Relaxed point defects in BaCa2O3 (P-3m1)

Each is one defect in a periodic cell, named by the atoms that it adds and removes. Nearby atoms may have rearranged, and its site needn't be the most stable one. Unless it was free, the lattice is the bulk crystal's, which may come from another functional.

Rb in place of one Ba atom (Ba8Ca18O27Rb, charge -1), loosely relaxed in r2SCAN:
54
Lattice="-10.6388 0 0 -5.3194 -9.2134 0 -5.3194 3.0711 8.8393" pbc="T T T"
Ba -10.637 -6.14 0.015
Ba -12.377 -3.022 0.002
O -10.644 -8.209 1.707
O -12.432 -5.119 1.709
O -8.848 -5.113 1.711
O -5.324 -5.116 1.728
O -7.089 -2.054 1.724
O -3.554 -2.053 1.723
O -14.121 -8.153 1.815
O -7.157 -8.151 1.819
O -10.637 -2.119 1.819
Ca -15.958 -7.18 3.064
Ca -12.416 -7.169 3.08
Ca -8.868 -7.17 3.074
Ca -14.184 -4.095 3.069
Ca -10.642 -4.095 3.066
Ca -7.094 -4.094 3.075
Ca -12.407 -1.02 3.058
Ca -8.876 -1.017 3.064
Ca -5.322 -1.022 3.068
O -14.195 -6.126 4.414
O -10.639 -6.142 4.421
O -7.088 -6.131 4.411
O -12.428 -3.073 4.413
O -8.856 -3.074 4.412
O -5.319 -3.071 4.415
O -10.643 -0.007 4.407
O -7.083 -0.019 4.415
O -3.556 -0.019 4.414
Ca -15.963 -5.126 5.759
Ca -12.407 -5.125 5.772
Ca -8.873 -5.126 5.771
Ca -10.642 -2.053 5.764
Ca -7.101 -2.053 5.758
Ca -14.182 -2.049 5.765
Ca -12.416 1.023 5.758
Ca -8.866 1.023 5.75
Ca -5.321 1.034 5.767
O -10.64 -4.028 7.01
O -14.124 2.008 7.011
O -7.159 2.005 7.011
O -17.726 -4.094 7.106
O -14.197 -4.097 7.103
O -15.963 -1.035 7.098
O -12.428 -1.03 7.121
O -8.85 -1.029 7.119
O -10.638 2.06 7.12
Ba -14.122 -6.141 8.838
Ba -12.383 -3.126 8.825
Ba -8.905 -3.123 8.828
Ba -14.223 0.048 8.833
Ba -10.641 -0.004 8.816
Ba -12.477 3.066 8.831
Rb -5.323 3.069 8.834

Rb in place of one Ba atom (Ba8Ca18O27Rb, charge +1), loosely relaxed in r2SCAN:
54
Lattice="-10.6388 0 0 -5.3194 -9.2134 0 -5.3194 3.0711 8.8393" pbc="T T T"
Ba -12.33 -3 -0.001
Ba -7.173 -0.013 0.06
Ba -3.479 -0.011 0.067
Rb -15.963 -8.947 0.413
O -10.646 -8.313 1.614
O -12.41 -5.048 1.658
O -8.877 -5.047 1.66
O -7.106 -2.078 1.711
O -3.542 -2.081 1.712
O -5.324 -5.166 1.786
O -10.644 -2.075 1.811
O -14.015 -8.107 1.862
O -7.271 -8.109 1.862
Ca -10.645 -4.082 3.027
Ca -5.323 -1.131 2.993
Ca -15.963 -7.12 3.082
Ca -12.404 -7.126 3.082
Ca -8.883 -7.126 3.078
Ca -14.177 -4.114 3.067
Ca -7.109 -4.113 3.066
Ca -12.435 -1.056 3.056
Ca -8.853 -1.057 3.055
O -10.643 -6.11 4.314
O -12.421 -3.078 4.42
O -8.867 -3.078 4.419
O -5.324 -3.1 4.404
O -14.153 -0.057 4.412
O -7.134 -0.056 4.412
O -10.644 0.002 4.388
O -17.785 -6.182 4.5
O -14.141 -6.182 4.502
Ca -5.324 0.736 5.526
Ca -12.324 0.926 5.65
Ca -8.965 0.926 5.649
Ca -10.644 -2.054 5.728
Ca -15.964 -5.157 5.799
Ca -12.302 -5.063 5.752
Ca -8.984 -5.062 5.754
Ca -14.175 -2.114 5.767
Ca -7.113 -2.114 5.766
O -10.644 -3.929 7.024
O -17.779 -4.176 7.116
O -14.146 -4.18 7.114
O -15.964 -1.112 7.06
O -12.477 -0.942 7.097
O -8.812 -0.94 7.097
O -10.641 1.998 7.107
O -6.089 2.151 7.102
O -4.543 2.156 7.099
Ba -15.961 -3.097 8.832
Ba -12.411 -3.074 8.826
Ba -8.879 -3.074 8.825
Ba -10.647 -0.047 8.828
Ba -14.28 0.071 8.838

Ag in place of one Ca atom (AgBa9Ca17O27, charge -1), loosely relaxed in r2SCAN:
54
Lattice="-10.6388 0 0 -5.3194 -9.2134 0 -5.3194 3.0711 8.8393" pbc="T T T"
Ba -14.2 -6.152 0.077
Ba -7.07 -6.154 0.077
Ba -10.643 0.019 0.08
O -14.03 -8.279 1.653
O -7.245 -8.276 1.657
O -10.636 -8.192 1.742
O -12.4 -5.114 1.74
O -8.872 -5.115 1.736
O -5.316 -4.946 1.663
O -10.635 -2.059 1.737
O -7.088 -2.047 1.744
O -3.543 -2.048 1.742
Ag -15.948 -7.169 2.996
Ca -12.411 -7.169 3.074
Ca -8.86 -7.169 3.078
Ca -14.184 -4.097 3.078
Ca -10.632 -4.096 3.093
Ca -7.088 -4.099 3.075
Ca -12.409 -1.022 3.075
Ca -8.864 -1.019 3.078
Ca -5.317 -1.024 3.08
O -10.64 -6.146 4.428
O -15.958 -3.075 4.421
O -12.409 -3.072 4.429
O -8.861 -3.072 4.429
O -14.178 0 4.422
O -7.091 0 4.422
O -14.073 -6.079 4.477
O -7.198 -6.081 4.478
O -10.637 -0.128 4.471
Ca -15.954 -5.157 5.681
Ca -12.38 1.036 5.686
Ca -8.889 1.036 5.685
Ca -12.391 -5.111 5.794
Ca -8.883 -5.113 5.789
Ca -14.175 -2.058 5.776
Ca -10.635 -2.068 5.791
Ca -7.097 -2.055 5.779
Ca -5.317 1.031 5.778
O -10.636 2.045 6.971
O -17.742 -4.081 7.126
O -14.173 -4.08 7.128
O -10.636 -4.097 7.136
O -15.954 -1.026 7.109
O -12.42 -1.04 7.122
O -8.852 -1.039 7.124
O -14.202 2.045 7.126
O -7.074 2.041 7.124
Ba -15.956 -3.089 8.822
Ba -14.168 0.004 8.823
Ba -10.636 0.042 8.783
Ba -7.1 0.005 8.822
Ba -12.365 3.045 8.782
Ba -8.902 3.045 8.782

Ag in place of one Ca atom (AgBa9Ca17O27, charge +1), loosely relaxed in r2SCAN:
54
Lattice="-10.6388 0 0 -5.3194 -9.2134 0 -5.3194 3.0711 8.8393" pbc="T T T"
Ba -10.644 -0.053 0.004
Ba -7.054 -6.131 0.052
Ba -3.584 -6.129 0.057
O -5.321 -4.846 1.554
O -10.638 -8.181 1.713
O -12.419 -5.162 1.717
O -8.857 -5.162 1.715
O -10.637 -2.066 1.736
O -7.145 -1.979 1.727
O -3.497 -1.973 1.724
O -14.409 -8.107 1.913
O -6.871 -8.106 1.914
Ca -14.225 -4.044 3
Ca -7.05 -4.047 3.004
Ca -5.322 -1 3.043
Ag -15.956 -7.182 3.066
Ca -12.413 -7.174 3.068
Ca -8.865 -7.169 3.07
Ca -10.639 -4.115 3.061
Ca -12.367 -1.068 3.108
Ca -8.909 -1.061 3.111
O -17.5 -6.272 4.234
O -14.404 -6.266 4.239
O -10.639 -6.156 4.404
O -12.432 -3.131 4.405
O -8.847 -3.129 4.406
O -5.319 -3.068 4.38
O -7.111 0.021 4.411
O -3.526 0.02 4.408
O -10.641 -0.198 4.569
Ca -15.955 -5.114 5.709
Ca -12.379 0.962 5.711
Ca -8.899 0.965 5.71
Ca -12.365 -5.087 5.781
Ca -8.92 -5.083 5.779
Ca -14.184 -2.063 5.756
Ca -10.639 -2.103 5.806
Ca -7.096 -2.066 5.755
Ca -5.316 1.005 5.753
O -17.76 -4.109 7.047
O -14.158 -4.108 7.046
O -10.638 -4.179 7.095
O -12.411 -1.06 7.129
O -8.866 -1.06 7.129
O -15.96 -1.02 7.082
O -14.164 2.069 7.084
O -7.117 2.063 7.081
O -10.638 2.193 7.11
Ba -17.761 -6.096 8.794
Ba -14.151 -6.094 8.794
Ba -15.959 -3.065 8.781
Ba -14.171 -0.016 8.812
Ba -7.109 -0.015 8.817
Ba -10.637 0.132 8.757

Ag in place of one Ca atom (AgBa9Ca17O27, charge +3), loosely relaxed in r2SCAN:
54
Lattice="-10.6388 0 0 -5.3194 -9.2134 0 -5.3194 3.0711 8.8393" pbc="T T T"
O -10.64 -8.173 1.719
O -12.447 -5.143 1.715
O -8.829 -5.143 1.715
O -7.105 -2.058 1.721
O -3.536 -2.059 1.721
O -10.638 -2.001 1.714
O -14.428 -8.053 1.913
O -6.851 -8.052 1.915
O -5.319 -5.405 1.924
Ca -10.639 -4.092 3.018
Ca -5.32 -1.021 3.043
Ag -15.956 -7.171 3.094
Ca -12.387 -7.164 3.063
Ca -8.891 -7.164 3.063
Ca -14.165 -4.072 3.065
Ca -7.111 -4.072 3.063
Ca -12.42 -1.052 3.057
Ca -8.857 -1.049 3.058
O -17.487 -6.284 4.276
O -14.427 -6.283 4.277
O -10.64 0.268 4.273
O -10.639 -6.124 4.389
O -12.396 -3.077 4.395
O -8.88 -3.077 4.393
O -5.319 -3.104 4.383
O -7.12 0.014 4.388
O -3.519 0.012 4.387
Ca -14.195 -2.046 5.732
Ca -7.082 -2.046 5.733
Ca -5.319 1.017 5.726
Ca -15.956 -5.086 5.762
Ca -12.346 -5.082 5.78
Ca -8.933 -5.081 5.78
Ca -10.638 -2.115 5.78
Ca -12.441 1.002 5.756
Ca -8.839 1.004 5.754
O -17.764 -4.129 7.064
O -14.148 -4.129 7.065
O -10.639 -4.093 7.064
O -15.958 -1.023 7.064
O -12.375 -1.034 7.066
O -8.902 -1.03 7.067
O -14.175 2.085 7.06
O -7.105 2.084 7.06
O -10.64 2.058 7.251
Ba -17.751 -6.132 8.831
Ba -14.164 -6.13 8.831
Ba -15.957 -3.065 8.81
Ba -12.426 -3.064 8.809
Ba -8.852 -3.065 8.808
Ba -14.19 -0.007 8.813
Ba -10.641 -0.009 8.825
Ba -7.085 -0.005 8.814
Ba -5.321 3.054 8.805

Ag in place of one Ca atom (AgBa9Ca17O27, atomic moments summing to 0.9 μB), loosely relaxed in r2SCAN:
54
Lattice="-10.6388 0 0 -5.3194 -9.2134 0 -5.3194 3.0711 8.8393" pbc="T T T"
Ba -7.056 -6.138 0.046
Ba -3.584 -6.135 0.045
Ba -10.64 -0.011 0.016
O -5.32 -4.9 1.61
O -10.642 -8.188 1.712
O -12.414 -5.141 1.714
O -8.862 -5.138 1.715
O -10.637 -2.056 1.73
O -7.119 -2.015 1.729
O -3.521 -2.013 1.729
O -14.211 -8.191 1.776
O -7.071 -8.196 1.771
Ag -15.959 -7.175 3.045
Ca -14.205 -4.072 3.032
Ca -7.07 -4.072 3.036
Ca -12.414 -7.169 3.07
Ca -8.863 -7.171 3.063
Ca -10.64 -4.104 3.062
Ca -12.391 -1.043 3.089
Ca -8.887 -1.041 3.091
Ca -5.32 -1.009 3.053
O -17.698 -6.165 4.365
O -14.214 -6.16 4.369
O -10.636 -6.15 4.401
O -12.422 -3.104 4.41
O -8.857 -3.104 4.408
O -5.318 -3.069 4.395
O -14.175 0.008 4.414
O -7.103 0.008 4.416
O -10.639 -0.155 4.515
Ca -15.958 -5.136 5.7
Ca -12.379 1.003 5.707
Ca -8.899 1.005 5.704
Ca -12.397 -5.113 5.76
Ca -8.88 -5.11 5.762
Ca -14.177 -2.06 5.761
Ca -10.639 -2.086 5.787
Ca -7.101 -2.064 5.758
Ca -5.319 1.022 5.754
O -10.639 -4.15 7.086
O -17.749 -4.095 7.081
O -14.165 -4.095 7.08
O -15.96 -1.021 7.082
O -12.414 -1.049 7.119
O -8.862 -1.048 7.118
O -7.099 2.049 7.094
O -14.18 2.052 7.093
O -10.64 2.123 7.057
Ba -17.749 -6.123 8.804
Ba -14.169 -6.122 8.807
Ba -15.955 -3.065 8.793
Ba -14.176 -0.008 8.811
Ba -7.103 -0.007 8.817
Ba -10.638 0.089 8.769

Ag in place of one Ca atom (AgBa9Ca17O27, charge +2, atomic moments summing to 0.9 μB), loosely relaxed in r2SCAN:
54
Lattice="-10.6388 0 0 -5.3194 -9.2134 0 -5.3194 3.0711 8.8393" pbc="T T T"
O -10.641 -8.178 1.716
O -12.434 -5.151 1.72
O -8.844 -5.151 1.719
O -5.323 -4.997 1.671
O -10.642 -2.036 1.727
O -7.128 -2.017 1.722
O -3.518 -2.014 1.725
O -14.429 -8.08 1.923
O -6.86 -8.082 1.92
Ca -14.193 -4.053 3.042
Ca -10.64 -4.108 3.049
Ca -7.09 -4.051 3.047
Ca -5.325 -1.007 3.048
Ag -15.965 -7.177 3.079
Ca -12.405 -7.167 3.07
Ca -8.877 -7.164 3.073
Ca -12.404 -1.065 3.086
Ca -8.878 -1.064 3.086
O -14.431 -6.28 4.249
O -17.497 -6.275 4.254
O -10.643 -6.139 4.404
O -12.417 -3.104 4.405
O -8.866 -3.1 4.405
O -5.319 -3.083 4.392
O -7.118 0.019 4.405
O -3.53 0.015 4.402
O -10.642 -0.077 4.488
Ca -15.958 -5.107 5.739
Ca -12.424 0.983 5.738
Ca -8.863 0.986 5.743
Ca -5.322 1.013 5.746
Ca -12.358 -5.083 5.784
Ca -8.922 -5.082 5.778
Ca -14.193 -2.057 5.756
Ca -10.642 -2.086 5.786
Ca -7.088 -2.059 5.751
O -17.758 -4.123 7.054
O -14.161 -4.122 7.056
O -10.64 -4.132 7.075
O -15.963 -1.022 7.075
O -12.397 -1.042 7.108
O -8.885 -1.046 7.106
O -14.169 2.078 7.075
O -7.113 2.075 7.077
O -10.645 2.116 7.176
Ba -17.756 -6.114 8.814
Ba -14.163 -6.115 8.808
Ba -15.958 -3.066 8.791
Ba -12.412 -3.074 8.829
Ba -8.869 -3.075 8.833
Ba -14.189 -0.018 8.806
Ba -7.097 -0.015 8.809
Ba -10.639 0.056 8.799
Ba -15.961 3.03 8.824

K in place of one Ba atom (Ba8Ca18KO27, charge -1), relaxed in r2SCAN:
54
Lattice="-10.6388 0 0 -5.3194 -9.2134 0 -5.3194 3.0711 8.8393" pbc="T T T"
Ba -10.644 -6.148 0.003
O -10.646 -8.207 1.715
O -12.426 -5.116 1.715
O -8.861 -5.118 1.713
O -5.322 -5.115 1.733
O -7.09 -2.055 1.734
O -3.554 -2.055 1.732
O -14.158 -8.175 1.783
O -7.132 -8.173 1.782
O -10.642 -2.091 1.781
Ca -15.965 -7.191 3.048
Ca -12.396 -1.017 3.049
Ca -12.425 -7.171 3.07
Ca -8.863 -7.174 3.072
Ca -14.187 -4.101 3.07
Ca -10.641 -4.091 3.069
Ca -7.102 -4.102 3.067
Ca -8.89 -1.016 3.052
Ca -5.321 -1.02 3.069
O -14.196 -6.139 4.417
O -10.645 -6.146 4.413
O -7.095 -6.14 4.416
O -12.424 -3.078 4.415
O -8.863 -3.078 4.415
O -5.326 -3.076 4.416
O -14.187 -0.014 4.414
O -10.643 -0.002 4.416
O -7.094 -0.01 4.414
Ca -15.965 -5.13 5.763
Ca -12.399 -5.133 5.779
Ca -8.891 -5.136 5.781
Ca -14.187 -2.052 5.763
Ca -10.642 -2.058 5.756
Ca -7.103 -2.049 5.765
Ca -12.423 1.021 5.761
Ca -8.862 1.021 5.76
Ca -5.324 1.046 5.781
O -10.647 -4.057 7.047
O -14.155 2.021 7.048
O -7.129 2.021 7.047
O -17.732 -4.099 7.099
O -14.194 -4.099 7.099
O -15.961 -1.034 7.098
O -12.425 -1.032 7.114
O -8.865 -1.033 7.117
O -10.643 2.055 7.118
Ba -12.381 -3.132 8.837
Ba -8.906 -3.139 8.834
Ba -10.645 -0.002 8.829
Ba -14.223 0.057 8.838
Ba -7.061 0.055 8.834
Ba -12.49 3.065 8.836
Ba -8.8 3.065 8.835
K -5.326 3.067 8.834

K in place of one Ba atom (Ba8Ca18KO27, charge +1), loosely relaxed in r2SCAN:
54
Lattice="-10.6388 0 0 -5.3194 -9.2134 0 -5.3194 3.0711 8.8393" pbc="T T T"
Ba -12.336 -3.013 0.003
Ba -8.956 -3.013 0.003
Ba -7.187 -0.026 0.043
Ba -3.464 -0.025 0.047
K -15.962 -8.988 0.425
O -10.645 -8.316 1.589
O -12.408 -5.061 1.666
O -8.88 -5.06 1.667
O -7.11 -2.074 1.716
O -3.538 -2.075 1.717
O -14.071 -8.124 1.827
O -7.215 -8.125 1.826
O -5.324 -5.158 1.788
O -10.645 -2.054 1.796
Ca -10.644 -4.087 3.029
Ca -12.425 -1.052 3.048
Ca -8.864 -1.054 3.046
Ca -5.324 -1.116 2.993
Ca -15.963 -7.134 3.065
Ca -12.42 -7.137 3.067
Ca -8.867 -7.137 3.065
Ca -14.181 -4.112 3.066
Ca -7.107 -4.112 3.065
O -10.643 -6.135 4.324
O -12.416 -3.079 4.42
O -8.872 -3.078 4.42
O -5.325 -3.093 4.404
O -14.16 -0.035 4.41
O -10.644 -0.004 4.394
O -7.128 -0.034 4.41
O -17.789 -6.186 4.494
O -14.136 -6.187 4.495
Ca -5.325 0.792 5.547
Ca -12.319 0.925 5.648
Ca -8.969 0.926 5.648
Ca -10.644 -2.061 5.733
Ca -15.963 -5.157 5.791
Ca -12.305 -5.062 5.755
Ca -8.982 -5.061 5.756
Ca -14.179 -2.101 5.767
Ca -7.11 -2.101 5.767
O -10.644 -3.944 7.044
O -17.777 -4.176 7.109
O -14.148 -4.178 7.108
O -15.964 -1.094 7.054
O -12.472 -0.941 7.095
O -8.819 -0.939 7.095
O -10.642 2.002 7.104
O -6.089 2.184 7.181
O -4.545 2.189 7.178
Ba -15.963 -3.099 8.816
Ba -12.401 -3.091 8.826
Ba -8.887 -3.091 8.825
Ba -10.645 -0.045 8.838

Cu in place of one Ca atom (Ba9Ca17CuO27, charge -1), loosely relaxed in r2SCAN:
54
Lattice="-10.6388 0 0 -5.3194 -9.2134 0 -5.3194 3.0711 8.8393" pbc="T T T"
Ba -8.863 -3.072 0.018
Ba -15.939 -9.171 0.113
Ba -14.234 -6.168 0.131
Ba -7.046 -6.142 0.108
O -13.975 -8.304 1.616
O -5.318 -4.881 1.619
O -10.614 -8.195 1.745
O -7.186 -8.239 1.741
O -12.404 -5.115 1.745
O -8.886 -5.129 1.734
O -10.657 -2.058 1.733
O -7.107 -2.055 1.747
O -3.539 -2.023 1.745
Ca -7.066 -4.101 3.05
Ca -12.438 -7.168 3.077
Ca -8.93 -7.171 3.09
Ca -14.199 -4.119 3.075
Ca -10.639 -4.094 3.088
Ca -12.452 -1.082 3.087
Ca -8.856 -0.995 3.051
Ca -5.327 -1.027 3.079
Cu -16.669 -7.605 3.28
O -7.14 -6.169 4.413
O -10.624 -6.14 4.437
O -15.964 -3.088 4.419
O -12.402 -3.058 4.437
O -8.869 -3.074 4.423
O -14.218 -0.022 4.449
O -10.682 -0.026 4.409
O -7.109 0.002 4.418
O -14.017 -6.044 4.5
Ca -15.928 -5.189 5.647
Ca -8.905 1.084 5.651
Ca -12.375 -5.099 5.805
Ca -8.87 -5.11 5.793
Ca -14.193 -2.071 5.79
Ca -10.631 -2.055 5.795
Ca -7.122 -2.069 5.779
Ca -12.446 1.007 5.764
Ca -5.339 1.026 5.786
O -10.604 2.066 6.967
O -17.754 -4.094 7.102
O -10.62 -4.085 7.121
O -15.966 -1.029 7.117
O -12.421 -1.03 7.129
O -8.873 -1.04 7.098
O -14.198 2.041 7.13
O -7.06 2.042 7.146
O -14.169 -4.066 7.15
Ba -14.172 -6.136 8.8
Ba -15.986 -3.093 8.809
Ba -7.123 -0.014 8.809
Ba -10.622 0.062 8.781
Ba -12.348 3.049 8.779

Cu in place of one Ca atom (Ba9Ca17CuO27, charge +1, atomic moments summing to 1.8 μB), loosely relaxed in r2SCAN:
54
Lattice="-10.6388 0 0 -5.3194 -9.2134 0 -5.3194 3.0711 8.8393" pbc="T T T"
Ba -7.068 -6.15 0.032
Ba -10.629 -0.001 0.032
Ba -14.18 -6.156 0.052
O -10.653 -8.188 1.724
O -12.418 -5.131 1.727
O -8.844 -5.137 1.726
O -10.63 -2.035 1.721
O -7.105 -2.03 1.72
O -3.54 -2.048 1.73
O -7.023 -8.17 1.806
O -5.303 -5.181 1.798
O -14.433 -8.058 1.945
Cu -15.956 -7.217 3.107
Ca -12.425 -7.159 3.082
Ca -8.843 -7.175 3.078
Ca -14.183 -4.097 3.078
Ca -10.632 -4.094 3.06
Ca -7.069 -4.114 3.067
Ca -12.415 -1.03 3.073
Ca -8.876 -1.017 3.08
Ca -5.328 -1.021 3.069
O -17.469 -6.298 4.246
O -14.232 -6.178 4.403
O -10.627 -6.135 4.413
O -12.401 -3.072 4.414
O -8.866 -3.084 4.414
O -5.323 -3.093 4.408
O -7.112 0.012 4.413
O -3.534 0.007 4.408
O -10.637 0.128 4.356
Ca -15.941 -5.142 5.728
Ca -12.396 1.029 5.728
Ca -8.861 1.032 5.745
Ca -12.393 -5.104 5.782
Ca -8.931 -5.084 5.793
Ca -14.182 -2.053 5.757
Ca -10.64 -2.085 5.781
Ca -7.092 -2.058 5.757
Ca -5.31 1.026 5.76
O -17.752 -4.124 7.071
O -14.157 -4.105 7.096
O -10.629 -4.099 7.084
O -15.956 -1.026 7.09
O -12.381 -1.037 7.079
O -8.897 -1.038 7.095
O -14.174 2.077 7.078
O -7.089 2.073 7.109
O -10.663 2.062 7.181
Ba -17.752 -6.124 8.814
Ba -14.169 -6.137 8.83
Ba -15.953 -3.076 8.803
Ba -14.171 -0.015 8.805
Ba -10.635 -0.013 8.838
Ba -7.095 -0.007 8.804

Cu in place of one Ca atom (Ba9Ca17CuO27, charge +3, atomic moments summing to 1.8 μB), loosely relaxed in r2SCAN:
54
Lattice="-10.6388 0 0 -5.3194 -9.2134 0 -5.3194 3.0711 8.8393" pbc="T T T"
Ba -10.604 -6.139 0.023
Ba -7.069 -6.157 0.064
Ba -10.659 0.005 0.061
O -7.267 -8.249 1.583
O -10.773 -8.179 1.738
O -12.462 -5.178 1.737
O -8.822 -5.113 1.748
O -7.073 -2.059 1.712
O -3.546 -2.081 1.722
O -10.581 -2.045 1.724
O -5.278 -5.293 1.944
O -14.865 -8.236 2.569
Ca -8.869 -7.201 3.011
Ca -10.634 -4.115 3.049
Ca -12.475 -1.018 2.956
Ca -12.339 -7.138 3.133
Ca -7.077 -4.085 3.086
Ca -14.147 -4.037 3.082
Ca -8.74 -1.24 3.077
Ca -5.312 -1.02 3.053
Cu -15.953 -6.699 3.273
O -10.292 0.494 3.787
O -17.527 -6.172 4.316
O -14.326 -6.107 4.398
O -10.646 -6.148 4.411
O -12.364 -3.05 4.395
O -8.862 -3.102 4.433
O -5.322 -3.065 4.424
O -14.126 0.025 4.376
O -7.107 -0.008 4.427
Ca -14.149 -2.033 5.748
Ca -8.789 1.049 5.747
Ca -12.383 -5.086 5.806
Ca -8.896 -5.126 5.751
Ca -15.949 -5.03 5.795
Ca -10.639 -2.236 5.831
Ca -7.044 -2.044 5.788
Ca -5.305 1.012 5.763
Ca -12.487 1.069 5.754
O -12.324 -0.996 6.972
O -17.75 -4.127 7.139
O -14.144 -4.092 7.099
O -10.609 -4.14 7.114
O -8.892 -1.084 7.104
O -15.946 -1.02 7.087
O -10.708 1.958 7.067
O -14.176 2.066 7.06
O -7.086 2.075 7.107
Ba -12.371 2.999 8.729
Ba -8.84 -3.064 8.798
Ba -10.636 -0.066 8.815
Ba -17.706 -0.009 8.831
Ba -14.159 -0.046 8.777
Ba -8.944 3.026 8.788

Cu in place of one Ca atom (Ba9Ca17CuO27, atomic moments summing to 0.9 μB), loosely relaxed in r2SCAN:
54
Lattice="-10.6388 0 0 -5.3194 -9.2134 0 -5.3194 3.0711 8.8393" pbc="T T T"
Ba -8.882 -3.081 0.038
Ba -14.23 -6.166 0.126
Ba -7.068 -6.128 0.085
Ba -10.62 0.016 0.083
O -14.014 -8.305 1.61
O -5.331 -4.909 1.611
O -10.594 -8.195 1.741
O -12.417 -5.123 1.748
O -8.887 -5.143 1.73
O -10.671 -2.05 1.733
O -7.11 -2.059 1.748
O -3.528 -2.004 1.742
O -7.077 -8.177 1.906
Ca -7.058 -4.082 3.038
Ca -8.839 -0.999 3.039
Ca -12.459 -7.172 3.073
Ca -8.977 -7.162 3.092
Ca -14.213 -4.132 3.069
Ca -10.649 -4.099 3.081
Ca -12.466 -1.124 3.091
Ca -5.324 -1.026 3.072
Cu -16.633 -7.563 3.372
O -7.057 -6.222 4.318
O -10.684 0.058 4.332
O -10.628 -6.143 4.434
O -15.958 -3.088 4.412
O -12.405 -3.061 4.437
O -8.875 -3.081 4.412
O -7.107 0.005 4.412
O -14.07 -6.076 4.486
O -14.2 -0.012 4.46
Ca -15.907 -5.157 5.69
Ca -8.87 1.084 5.692
Ca -12.39 -5.107 5.777
Ca -8.89 -5.092 5.793
Ca -14.205 -2.075 5.793
Ca -10.625 -2.079 5.791
Ca -7.127 -2.072 5.767
Ca -12.499 0.972 5.826
Ca -5.35 1.017 5.788
O -10.58 2.08 7.003
O -17.755 -4.115 7.065
O -14.175 -4.074 7.143
O -10.63 -4.093 7.105
O -15.967 -1.029 7.108
O -12.41 -1.023 7.123
O -8.889 -1.036 7.067
O -7.069 2.039 7.14
O -14.187 2.051 7.122
Ba -14.145 -6.119 8.81
Ba -16.001 -3.083 8.803
Ba -7.125 -0.034 8.806
Ba -10.614 0.071 8.791
Ba -12.337 3.053 8.79

Cu in place of one Ca atom (Ba9Ca17CuO27, charge +2, atomic moments summing to 0.9 μB), loosely relaxed in r2SCAN:
54
Lattice="-10.6388 0 0 -5.3194 -9.2134 0 -5.3194 3.0711 8.8393" pbc="T T T"
Ba -14.204 -6.154 0.044
Ba -7.069 -6.151 0.047
Ba -10.636 -0.037 0.031
O -5.314 -4.938 1.63
O -10.642 -8.183 1.721
O -12.434 -5.161 1.733
O -8.837 -5.159 1.735
O -10.636 -2.043 1.736
O -7.134 -1.99 1.734
O -3.5 -1.991 1.732
O -14.544 -8.033 2.023
O -6.728 -8.033 2.021
Ca -10.638 -4.114 3.049
Ca -14.2 -4.05 3.032
Ca -7.068 -4.05 3.032
Cu -15.956 -7.212 3.114
Ca -12.425 -7.168 3.084
Ca -8.847 -7.171 3.075
Ca -12.392 -1.063 3.099
Ca -8.881 -1.062 3.103
Ca -5.315 -1.003 3.061
O -17.376 -6.353 4.181
O -14.536 -6.352 4.182
O -10.632 -6.143 4.417
O -12.414 -3.113 4.414
O -8.858 -3.114 4.412
O -5.315 -3.091 4.393
O -14.157 0.025 4.412
O -7.115 0.024 4.411
O -10.638 -0.076 4.503
Ca -15.956 -5.133 5.716
Ca -12.404 0.989 5.738
Ca -8.87 0.989 5.733
Ca -12.334 -5.076 5.803
Ca -8.933 -5.073 5.808
Ca -14.185 -2.062 5.757
Ca -10.633 -2.093 5.803
Ca -7.088 -2.063 5.755
Ca -5.318 1.016 5.76
O -17.752 -4.125 7.057
O -14.154 -4.128 7.054
O -10.636 -4.129 7.1
O -12.39 -1.052 7.116
O -8.881 -1.051 7.119
O -15.957 -1.025 7.083
O -14.158 2.078 7.086
O -7.121 2.079 7.087
O -10.632 2.134 7.176
Ba -17.757 -6.109 8.809
Ba -14.152 -6.102 8.822
Ba -15.95 -3.065 8.806
Ba -14.173 -0.026 8.82
Ba -7.097 -0.024 8.823
Ba -10.638 0.067 8.801

Sb in place of one O atom (Ba9Ca18O26Sb, charge -1), loosely relaxed in r2SCAN:
54
Lattice="-10.6388 0 0 -5.3194 -9.2134 0 -5.3194 3.0711 8.8393" pbc="T T T"
Ba -12.412 -9.208 0.001
Ba -10.637 -6.15 0.006
Ba -12.391 -3.068 0.006
Ba -10.633 -0.002 0.269
O -10.637 -8.183 1.741
O -14.05 -8.091 1.656
O -7.234 -8.117 1.662
O -12.396 -5.117 1.737
O -8.87 -5.125 1.739
O -5.321 -5.026 1.664
O -10.61 -2.2 1.664
O -7.003 -2.099 1.666
O -3.622 -2.101 1.666
Ca -15.945 -6.861 2.999
Ca -14.186 -4.093 3.046
Ca -7.081 -4.094 3.05
Ca -12.684 -1.165 3.007
Ca -8.598 -1.193 3.007
Ca -5.318 -1.031 3.046
Ca -12.4 -7.156 3.052
Ca -8.877 -7.158 3.056
Ca -10.633 -4.108 3.057
O -10.636 -6.145 4.436
O -14.127 -6.048 4.417
O -7.142 -6.05 4.415
O -12.463 -3.164 4.415
O -8.807 -3.166 4.417
O -5.313 -3.074 4.395
Sb -10.631 0.008 4.399
O -6.978 -0.003 4.415
O -3.651 -0.003 4.418
Ca -15.955 -5.113 5.774
Ca -12.401 -5.128 5.786
Ca -8.87 -5.125 5.786
Ca -10.655 -2.336 5.831
Ca -14.199 -2.065 5.777
Ca -7.07 -2.059 5.772
Ca -5.314 1.031 5.788
Ca -8.599 1.145 5.835
Ca -12.662 1.165 5.828
O -17.72 -4.09 7.094
O -14.194 -4.095 7.096
O -15.951 -1.043 7.096
O -10.631 -4.18 7.165
O -12.529 -1.111 7.153
O -8.715 -1.079 7.158
O -14.26 2.09 7.163
O -7.01 2.095 7.162
O -10.648 2.191 7.164
Ba -10.634 0.003 8.582
Ba -19.486 -3.06 8.83
Ba -12.426 -3.079 8.837
Ba -14.179 -0.011 8.83
Ba -8.871 3.068 8.831
